Relaxed crystal structures

Fe3Ni3Sb4 (P4/mmm), relaxed in r2SCAN+rVV10:
{"group": "P4/mmm", "cell": {"a": 3.269, "c": 15.639}, "sites": [["Fe", "1a", 0, 0, 0], ["Fe", "2h", 0.5, 0.5, 0.0758], ["Ni", "1b", 0, 0, 0.5], ["Ni", "2g", 0, 0, 0.3356], ["Sb", "2g", 0, 0, 0.176], ["Sb", "2h", 0.5, 0.5, 0.3994]]}

Fe3Ni3Sb4 (P-1), relaxed in r2SCAN+rVV10:
{"group": "P-1", "cell": {"a": 7.151, "b": 5.255, "c": 8.302, "alpha": 91.95, "beta": 91.34, "gamma": 89.66}, "sites": [["Fe", "2i", 0.2269, 0.009, 0.1331], ["Ni", "2i", 0.2533, 0.5039, 0.1086], ["Ni", "2i", 0.2716, 0.0139, 0.6352], ["Ni", "2i", 0.2569, 0.5173, 0.6135], ["Fe", "2i", 0.9178, 0.2091, 0.1216], ["Fe", "2i", 0.4029, 0.2237, 0.3664], ["Sb", "2i", 0.5623, 0.2421, 0.0976], ["Sb", "2i", 0.0521, 0.2337, 0.4128], ["Sb", "2i", 0.5933, 0.2733, 0.6365], ["Sb", "2i", 0.0962, 0.286, 0.8545]]}

Fe3Ni3Sb4 (P-3m1), relaxed in r2SCAN+rVV10:
{"group": "P-3m1", "cell": {"a": 3.991, "c": 96.641}, "sites": [["Fe", "2d", "1/3", "2/3", 0.0043], ["Fe", "2c", 0, 0, 0.0129], ["Fe", "2d", "2/3", "1/3", 0.0215], ["Fe", "2d", "1/3", "2/3", 0.0301], ["Fe", "2c", 0, 0, 0.0387], ["Fe", "2d", "2/3", "1/3", 0.0473], ["Fe", "2d", "1/3", "2/3", 0.0557], ["Fe", "2c", 0, 0, 0.0645], ["Fe", "2d", "2/3", "1/3", 0.0731], ["Fe", "2d", "1/3", "2/3", 0.0812], ["Fe", "2c", 0, 0, 0.0908], ["Fe", "2d", "2/3", "1/3", 0.0981], ["Sb", "2d", "1/3", "2/3", 0.1093], ["Sb", "2d", "2/3", "1/3", 0.1353], ["Sb", "2d", "1/3", "2/3", 0.1607], ["Sb", "2d", "2/3", "1/3", 0.1866], ["Sb", "2d", "1/3", "2/3", 0.2125], ["Sb", "2d", "2/3", "1/3", 0.2385], ["Sb", "2d", "1/3", "2/3", 0.2645], ["Sb", "2d", "2/3", "1/3", 0.2904], ["Sb", "2d", "1/3", "2/3", 0.3164], ["Sb", "2d", "2/3", "1/3", 0.3423], ["Sb", "2d", "1/3", "2/3", 0.3683], ["Sb", "2d", "2/3", "1/3", 0.3948], ["Sb", "2d", "1/3", "2/3", 0.4196], ["Ni", "2c", 0, 0, 0.1209], ["Ni", "2c", 0, 0, 0.1474], ["Ni", "2c", 0, 0, 0.1735], ["Ni", "2c", 0, 0, 0.1995], ["Ni", "2c", 0, 0, 0.2255], ["Ni", "2c", 0, 0, 0.2515], ["Ni", "2c", 0, 0, 0.2774], ["Ni", "2c", 0, 0, 0.3034], ["Ni", "2c", 0, 0, 0.3293], ["Ni", "2c", 0, 0, 0.3553], ["Ni", "2c", 0, 0, 0.3811], ["Ni", "2c", 0, 0, 0.4072], ["Sb", "2d", "2/3", "1/3", 0.445], ["Sb", "2c", 0, 0, 0.4622], ["Sb", "2d", "1/3", "2/3", 0.4915]]}

Fe3Ni3Sb4 (Pm), relaxed in r2SCAN+rVV10:
{"group": "Pm", "cell": {"a": 5.089, "b": 3.948, "c": 65.258, "beta": 89.3}, "sites": [["Fe", "1a", 0.25, 0, 0], ["Fe", "1a", 0.7497, 0, 0.0001], ["Fe", "1b", 0.4179, 0.5, 0.0179], ["Fe", "1b", 0.9176, 0.5, 0.018], ["Fe", "1a", 0.5856, 0, 0.0358], ["Fe", "1a", 0.0862, 0, 0.0357], ["Fe", "1b", 0.7516, 0.5, 0.054], ["Fe", "1b", 0.2518, 0.5, 0.0538], ["Fe", "1a", 0.9211, 0, 0.0709], ["Fe", "1a", 0.4255, 0, 0.0713], ["Fe", "1b", 0.0789, 0.5, 0.0904], ["Fe", "1b", 0.5874, 0.5, 0.0905], ["Fe", "1a", 0.8087, 0, 0.1061], ["Fe", "1b", 0.5818, 0.5, 0.9822], ["Fe", "1b", 0.0821, 0.5, 0.9821], ["Fe", "1a", 0.414, 0, 0.9643], ["Fe", "1a", 0.9134, 0, 0.9644], ["Fe", "1b", 0.2481, 0.5, 0.9461], ["Fe", "1b", 0.7479, 0.5, 0.9463], ["Fe", "1a", 0.0787, 0, 0.9292], ["Fe", "1a", 0.5742, 0, 0.9288], ["Fe", "1b", 0.9209, 0.5, 0.9097], ["Fe", "1b", 0.4122, 0.5, 0.9096], ["Fe", "1a", 0.1905, 0, 0.8941], ["Ni", "1a", 0.0579, 0, 0.1476], ["Ni", "1a", 0.5545, 0, 0.1473], ["Ni", "1b", 0.0472, 0.5, 0.1994], ["Ni", "1b", 0.5474, 0.5, 0.1996], ["Ni", "1a", 0.0403, 0, 0.2516], ["Ni", "1a", 0.5405, 0, 0.2511], ["Ni", "1b", 0.0268, 0.5, 0.3018], ["Ni", "1b", 0.5285, 0.5, 0.3046], ["Ni", "1a", 0.0347, 0, 0.3541], ["Ni", "1b", 0.5286, 0.5, 0.4018], ["Ni", "1a", 0.0215, 0, 0.45], ["Ni", "1b", 0.5138, 0.5, 0.4982], ["Ni", "1a", 0.0057, 0, 0.5464], ["Ni", "1b", 0.4968, 0.5, 0.5941], ["Ni", "1a", -0.025, 0, 0.6436], ["Ni", "1a", 0.4722, 0, 0.6464], ["Ni", "1b", -0.03, 0.5, 0.6971], ["Ni", "1b", 0.4699, 0.5, 0.6967], ["Ni", "1a", -0.0395, 0, 0.7486], ["Ni", "1a", 0.4605, 0, 0.7488], ["Ni", "1b", -0.0473, 0.5, 0.8006], ["Ni", "1b", 0.4525, 0.5, 0.8006], ["Ni", "1a", -0.0575, 0, 0.8526], ["Ni", "1a", 0.446, 0, 0.8527], ["Sb", "1a", 0.3087, 0, 0.1117], ["Sb", "1b", 0.8082, 0.5, 0.1323], ["Sb", "1b", 0.304, 0.5, 0.1647], ["Sb", "1a", 0.7992, 0, 0.1825], ["Sb", "1a", 0.2942, 0, 0.2167], ["Sb", "1b", 0.7942, 0.5, 0.2342], ["Sb", "1b", 0.291, 0.5, 0.2685], ["Sb", "1a", 0.7798, 0, 0.2861], ["Sb", "1a", 0.263, 0, 0.3197], ["Sb", "1b", 0.7719, 0.5, 0.3388], ["Sb", "1b", 0.3085, 0.5, 0.3671], ["Sb", "1a", 0.808, 0, 0.3884], ["Sb", "1a", 0.25, 0, 0.4153], ["Sb", "1b", 0.747, 0.5, 0.4364], ["Sb", "1b", 0.2956, 0.5, 0.4636], ["Sb", "1a", 0.7922, 0, 0.4846], ["Sb", "1a", 0.2351, 0, 0.5117], ["Sb", "1b", 0.7314, 0.5, 0.5329], ["Sb", "1b", 0.2807, 0.5, 0.5598], ["Sb", "1a", 0.7749, 0, 0.5811], ["Sb", "1a", 0.2292, 0, 0.6094], ["Sb", "1b", 0.7142, 0.5, 0.6285], ["Sb", "1b", 0.2204, 0.5, 0.6621], ["Sb", "1a", 0.7259, 0, 0.6797], ["Sb", "1a", 0.2185, 0, 0.7141], ["Sb", "1b", 0.7129, 0.5, 0.7315], ["Sb", "1b", 0.2071, 0.5, 0.7659], ["Sb", "1a", 0.7058, 0, 0.7834], ["Sb", "1a", 0.2002, 0, 0.8176], ["Sb", "1b", 0.6972, 0.5, 0.8353], ["Sb", "1b", 0.1928, 0.5, 0.8678], ["Sb", "1a", 0.6909, 0, 0.8884]]}

Fe3Ni3Sb4 (Cm), relaxed in r2SCAN+rVV10:
{"group": "Cm", "cell": {"a": 131.949, "b": 3.945, "c": 5.073, "beta": 90.79}, "sites": [["Fe", "2a", 0.0044, 0, 0.086], ["Fe", "2a", 0.0044, 0, 0.5858], ["Fe", "2a", 0.5133, 0, 0.2604], ["Fe", "2a", 0.5133, 0, 0.7602], ["Fe", "2a", 0.0221, 0, 0.4336], ["Fe", "2a", 0.0221, 0, 0.9335], ["Fe", "2a", 0.5311, 0, 0.6054], ["Fe", "2a", 0.531, 0, 0.1044], ["Fe", "2a", 0.0398, 0, 0.78], ["Fe", "2a", 0.0398, 0, 0.2814], ["Fe", "2a", 0.5491, 0, 0.9427], ["Fe", "2a", 0.549, 0, 0.4466], ["Fe", "2a", 0.4956, 0, 0.9135], ["Fe", "2a", 0.4956, 0, 0.4137], ["Fe", "2a", 0.9866, 0, 0.7391], ["Fe", "2a", 0.9867, 0, 0.2394], ["Fe", "2a", 0.4779, 0, 0.5659], ["Fe", "2a", 0.4779, 0, 0.066], ["Fe", "2a", 0.9688, 0, 0.3942], ["Fe", "2a", 0.9689, 0, 0.8951], ["Fe", "2a", 0.4602, 0, 0.2194], ["Fe", "2a", 0.4602, 0, 0.718], ["Fe", "2a", 0.9509, 0, 0.0568], ["Fe", "2a", 0.951, 0, 0.5532], ["Ni", "2a", 0.0578, 0, 0.6664], ["Ni", "2a", 0.4422, 0, 0.3346], ["Ni", "2a", 0.0773, 0, 0.9388], ["Ni", "2a", 0.0772, 0, 0.4338], ["Ni", "2a", 0.603, 0, 0.9471], ["Ni", "2a", 0.6029, 0, 0.4473], ["Ni", "2a", 0.1279, 0, 0.951], ["Ni", "2a", 0.1293, 0, 0.4535], ["Ni", "2a", 0.6539, 0, 0.9768], ["Ni", "2a", 0.1775, 0, 0.4863], ["Ni", "2a", 0.7014, 0, 0.9948], ["Ni", "2a", 0.2252, 0, 0.5031], ["Ni", "2a", 0.7491, 0, 0.0116], ["Ni", "2a", 0.2729, 0, 0.5202], ["Ni", "2a", 0.7968, 0, 0.0287], ["Ni", "2a", 0.3204, 0, 0.5363], ["Ni", "2a", 0.8449, 0, 0.0311], ["Ni", "2a", 0.8464, 0, 0.5296], ["Ni", "2a", 0.3714, 0, 0.0443], ["Ni", "2a", 0.3712, 0, 0.5442], ["Ni", "2a", 0.897, 0, 0.0524], ["Ni", "2a", 0.897, 0, 0.5523], ["Ni", "2a", 0.4226, 0, 0.0601], ["Ni", "2a", 0.4229, 0, 0.5654], ["Sb", "2a", 0.0595, 0, 0.1697], ["Sb", "2a", 0.5697, 0, 0.6833], ["Sb", "2a", 0.5858, 0, 0.1912], ["Sb", "2a", 0.0945, 0, 0.6943], ["Sb", "2a", 0.1114, 0, 0.2026], ["Sb", "2a", 0.6202, 0, 0.6982], ["Sb", "2a", 0.6368, 0, 0.1929], ["Sb", "2a", 0.1463, 0, 0.7087], ["Sb", "2a", 0.1603, 0, 0.255], ["Sb", "2a", 0.6709, 0, 0.7614], ["Sb", "2a", 0.6842, 0, 0.2124], ["Sb", "2a", 0.1947, 0, 0.7157], ["Sb", "2a", 0.2081, 0, 0.2733], ["Sb", "2a", 0.7185, 0, 0.7769], ["Sb", "2a", 0.7319, 0, 0.2292], ["Sb", "2a", 0.2424, 0, 0.7328], ["Sb", "2a", 0.2558, 0, 0.2902], ["Sb", "2a", 0.7662, 0, 0.7939], ["Sb", "2a", 0.7796, 0, 0.246], ["Sb", "2a", 0.2901, 0, 0.7499], ["Sb", "2a", 0.3034, 0, 0.3086], ["Sb", "2a", 0.8139, 0, 0.8102], ["Sb", "2a", 0.828, 0, 0.2735], ["Sb", "2a", 0.3375, 0, 0.765], ["Sb", "2a", 0.3542, 0, 0.2825], ["Sb", "2a", 0.8628, 0, 0.7944], ["Sb", "2a", 0.8799, 0, 0.2984], ["Sb", "2a", 0.3885, 0, 0.7999], ["Sb", "2a", 0.4054, 0, 0.3064], ["Sb", "2a", 0.9142, 0, 0.8075], ["Sb", "2a", 0.9303, 0, 0.3147], ["Sb", "2a", 0.4405, 0, 0.831]]}

Fe3Ni3Sb4 (P-4m2), relaxed in r2SCAN+rVV10:
{"group": "P-4m2", "cell": {"a": 3.786, "c": 11.973}, "sites": [["Fe", "1a", 0, 0, 0], ["Ni", "1b", 0.5, 0.5, 0], ["Ni", "1c", 0.5, 0.5, 0.5], ["Ni", "1d", 0, 0, 0.5], ["Sb", "2g", 0, 0.5, 0.1611], ["Fe", "2g", 0, 0.5, 0.8638], ["Sb", "2g", 0, 0.5, 0.6389]]}

Ni3Sb4 (P2/m), no spin, relaxed in r2SCAN+rVV10:
{"group": "P2/m", "cell": {"a": 5.105, "b": 3.931, "c": 6.566, "beta": 89.26}, "sites": [["Ni", "1a", 0, 0, 0], ["Ni", "1d", 0.5, 0, 0], ["Ni", "1f", 0, 0.5, 0.5], ["Sb", "2n", 0.2369, 0.5, 0.1642], ["Sb", "2m", 0.2587, 0, 0.6513]]}

Fe3Ni3Sb4 (P2/m), relaxed in r2SCAN+rVV10:
{"group": "P2/m", "cell": {"a": 5.087, "b": 3.945, "c": 65.321, "beta": 89.27}, "sites": [["Fe", "2m", 0.2501, 0, 0], ["Fe", "2n", 0.4179, 0.5, 0.0179], ["Fe", "2n", 0.9174, 0.5, 0.0179], ["Fe", "2m", 0.5855, 0, 0.0357], ["Fe", "2m", 0.0855, 0, 0.0357], ["Fe", "2n", 0.7506, 0.5, 0.054], ["Fe", "2n", 0.2519, 0.5, 0.0536], ["Fe", "2m", 0.9193, 0, 0.071], ["Fe", "2m", 0.4242, 0, 0.0713], ["Fe", "2n", 0.0738, 0.5, 0.0899], ["Fe", "2n", 0.5848, 0.5, 0.0912], ["Fe", "2m", 0.8038, 0, 0.1064], ["Ni", "2m", 0.0529, 0, 0.1463], ["Ni", "2n", 0.5382, 0.5, 0.1944], ["Ni", "2m", 0.0298, 0, 0.242], ["Ni", "2n", 0.0381, 0.5, 0.2942], ["Ni", "2n", 0.5362, 0.5, 0.2915], ["Ni", "2m", 0.0248, 0, 0.3445], ["Ni", "2m", 0.5245, 0, 0.3448], ["Ni", "2n", 0.0171, 0.5, 0.3966], ["Ni", "2n", 0.5172, 0.5, 0.3963], ["Ni", "2m", 0.0082, 0, 0.4482], ["Ni", "2m", 0.5082, 0, 0.4483], ["Ni", "1f", 0, 0.5, 0.5], ["Ni", "1h", 0.5, 0.5, 0.5], ["Sb", "2m", 0.3013, 0, 0.1116], ["Sb", "2n", 0.7757, 0.5, 0.133], ["Sb", "2n", 0.3194, 0.5, 0.1597], ["Sb", "2m", 0.8166, 0, 0.181], ["Sb", "2m", 0.2595, 0, 0.2077], ["Sb", "2n", 0.7557, 0.5, 0.229], ["Sb", "2n", 0.2922, 0.5, 0.2572], ["Sb", "2m", 0.8016, 0, 0.2763], ["Sb", "2m", 0.2851, 0, 0.3099], ["Sb", "2n", 0.7742, 0.5, 0.3275], ["Sb", "2n", 0.2708, 0.5, 0.3618], ["Sb", "2m", 0.7702, 0, 0.3792], ["Sb", "2m", 0.2652, 0, 0.4136], ["Sb", "2n", 0.7603, 0.5, 0.4311], ["Sb", "2n", 0.2554, 0.5, 0.4653], ["Sb", "2m", 0.7522, 0, 0.4829]]}

Fe3Ni3Sb4 (C2/m), relaxed in r2SCAN+rVV10:
{"group": "C2/m", "cell": {"a": 132.027, "b": 3.948, "c": 5.071, "beta": 91.07}, "sites": [["Fe", "4i", 0.2542, 0, 0.0871], ["Fe", "4i", 0.2544, 0, 0.5875], ["Fe", "4i", 0.7632, 0, 0.259], ["Fe", "4i", 0.7632, 0, 0.7608], ["Ni", "4i", 0.272, 0, 0.4338], ["Fe", "4i", 0.2719, 0, 0.9344], ["Fe", "4i", 0.781, 0, 0.6044], ["Fe", "4i", 0.7809, 0, 0.1038], ["Fe", "4i", 0.2894, 0, 0.7754], ["Fe", "4i", 0.2895, 0, 0.2793], ["Fe", "4i", 0.7987, 0, 0.9344], ["Fe", "4i", 0.7992, 0, 0.4455], ["Fe", "4i", 0.3069, 0, 0.6681], ["Ni", "4i", 0.3266, 0, 0.9351], ["Ni", "4i", 0.8504, 0, 0.4398], ["Ni", "4i", 0.3743, 0, 0.9505], ["Ni", "4i", 0.8979, 0, 0.4615], ["Ni", "4i", 0.4224, 0, 0.9591], ["Ni", "4i", 0.4238, 0, 0.4577], ["Ni", "4i", 0.9488, 0, 0.9754], ["Ni", "4i", 0.9486, 0, 0.4752], ["Ni", "4i", 0.4743, 0, 0.9868], ["Ni", "4i", 0.4744, 0, 0.4868], ["Ni", "2a", 0, 0, 0], ["Ni", "2c", 0, 0, 0.5], ["Sb", "4i", 0.3095, 0, 0.1687], ["Sb", "4i", 0.82, 0, 0.6527], ["Sb", "4i", 0.8333, 0, 0.2065], ["Sb", "4i", 0.3438, 0, 0.7127], ["Sb", "4i", 0.3571, 0, 0.1674], ["Sb", "4i", 0.8676, 0, 0.6709], ["Sb", "4i", 0.8809, 0, 0.2305], ["Sb", "4i", 0.3914, 0, 0.7345], ["Sb", "4i", 0.4054, 0, 0.1998], ["Sb", "4i", 0.9149, 0, 0.6923], ["Sb", "4i", 0.9315, 0, 0.2119], ["Sb", "4i", 0.4402, 0, 0.7245], ["Sb", "4i", 0.4572, 0, 0.2309], ["Sb", "4i", 0.9658, 0, 0.7322], ["Sb", "4i", 0.9829, 0, 0.24], ["Sb", "4i", 0.4915, 0, 0.7462]]}

Fe3Ni3Sb4 (C2/m), relaxed in r2SCAN+rVV10:
{"group": "C2/m", "cell": {"a": 62.57, "b": 3.98, "c": 5.135, "beta": 93.25}, "sites": [["Fe", "4i", 0.0006, 0, 0.2447], ["Fe", "4i", 0.0383, 0, 0.1299], ["Fe", "4i", 0.4406, 0, 0.1292], ["Fe", "4i", 0.4425, 0, 0.6506], ["Fe", "4i", 0.4808, 0, 0.0654], ["Fe", "4i", 0.4817, 0, 0.5798], ["Ni", "4i", 0.116, 0, 0.4092], ["Ni", "4i", 0.116, 0, 0.9044], ["Ni", "4i", 0.2232, 0, 0.4817], ["Ni", "4i", 0.2232, 0, 0.9815], ["Ni", "4i", 0.3305, 0, 0.056], ["Ni", "4i", 0.3304, 0, 0.5558], ["Sb", "4i", 0.04, 0, 0.6314], ["Sb", "4i", 0.081, 0, 0.1334], ["Sb", "4i", 0.1519, 0, 0.6816], ["Sb", "4i", 0.1871, 0, 0.2061], ["Sb", "4i", 0.2593, 0, 0.7562], ["Sb", "4i", 0.2943, 0, 0.2802], ["Sb", "4i", 0.3665, 0, 0.8313], ["Sb", "4i", 0.403, 0, 0.3567]]}
